Relaxed structures: In0.125Ga0.875As0.125Sb0.875/In0.3125Al0.625Ga0.0625Sb on GaSb(001)

Each layer is strained to the substrate's lattice, and an alloy is one quasirandom cell.

A superlattice of the two layers (Al15As3Ga23In10Sb45), relaxed in r2SCAN:
96
Lattice="8.6394 0 0 0 8.6394 0 0 0 37.5867" pbc="T T T"
Ga 0.008 4.314 0.7
Ga 4.309 4.31 0.75
In 0.102 0.008 0.82
Ga 4.218 0.01 0.802
As 2.255 0.016 2.337
Sb 6.391 0.008 2.328
Sb 2.146 4.305 2.258
Sb 6.492 4.313 2.253
Ga 2.182 6.561 3.692
Ga 2.172 2.08 3.76
Ga 6.48 2.175 3.828
Ga 6.468 6.465 3.8
Sb 0.019 2.139 5.348
Sb 4.309 2.154 5.322
Sb 0.04 6.498 5.255
Sb 4.286 6.481 5.276
Ga 4.284 4.336 6.797
Ga 0.04 4.365 6.835
Ga 4.301 8.618 6.828
Ga 0.018 8.589 6.863
Sb 6.446 4.424 8.301
Sb 6.459 8.529 8.332
Sb 2.197 4.344 8.388
Sb 2.178 8.617 8.412
Ga 2.188 2.176 9.887
In 6.46 2.159 9.912
Ga 2.262 6.466 9.977
Ga 6.345 6.475 9.982
Sb 8.635 6.407 11.374
Sb 4.217 2.136 11.548
Sb 0.107 2.239 11.468
As 4.29 6.501 11.465
Ga 4.295 4.438 12.89
Ga 0.019 4.355 13.003
Ga 4.218 8.524 13.013
In 0.111 8.609 13.058
Sb 6.442 4.344 14.456
Sb 2.197 4.366 14.49
Sb 6.396 8.614 14.55
As 2.259 8.593 14.572
Ga 2.205 2.081 15.915
Ga 6.442 2.183 16.004
Ga 2.187 6.556 16.003
Ga 6.47 6.454 16.056
Sb 4.297 2.095 17.531
Sb 0.028 2.223 17.461
Sb 0.024 6.42 17.534
Sb 4.311 6.544 17.563
Ga 0.042 4.305 19.118
In 0.007 0.023 19.174
Al 4.316 0.007 19.151
In 4.285 4.311 19.202
Sb 2.261 0.007 20.818
Sb 6.383 0.01 20.787
Sb 6.591 4.311 20.762
Sb 2.054 4.312 20.851
Al 6.475 2.16 22.324
Al 6.478 6.48 22.307
Al 2.177 2.145 22.389
Al 2.173 6.494 22.374
Sb 8.617 2.066 23.872
Sb 4.355 2.177 23.939
Sb 4.356 6.463 23.924
Sb 8.616 6.573 23.863
Al 4.369 4.323 25.506
In 8.595 4.322 25.512
Al 4.367 8.636 25.495
Al 8.598 8.637 25.505
Sb 2.154 8.638 26.967
Sb 2.257 4.321 27.058
Sb 6.493 8.638 27.138
Sb 6.384 4.321 27.227
Al 6.471 2.138 28.745
Al 6.472 6.501 28.747
In 2.167 2.135 28.752
In 2.166 6.504 28.754
Sb 4.41 2.041 30.393
Sb 8.549 2.247 30.387
Sb 8.55 6.393 30.389
Sb 4.41 6.598 30.392
In 8.608 0 32.031
In 4.354 4.321 31.976
Ga 8.583 4.32 32.029
Al 4.352 8.638 32.061
Sb 2.087 4.322 33.586
Sb 6.53 4.322 33.707
Sb 2.236 8.638 33.657
Sb 6.401 8.637 33.73
Al 2.173 2.187 35.169
Al 2.17 6.453 35.177
Al 6.455 2.159 35.255
Al 6.456 6.48 35.266
Sb 0.022 2.212 36.714
Sb 0.024 6.43 36.729
Sb 4.283 2.16 36.803
Sb 4.281 6.479 36.818
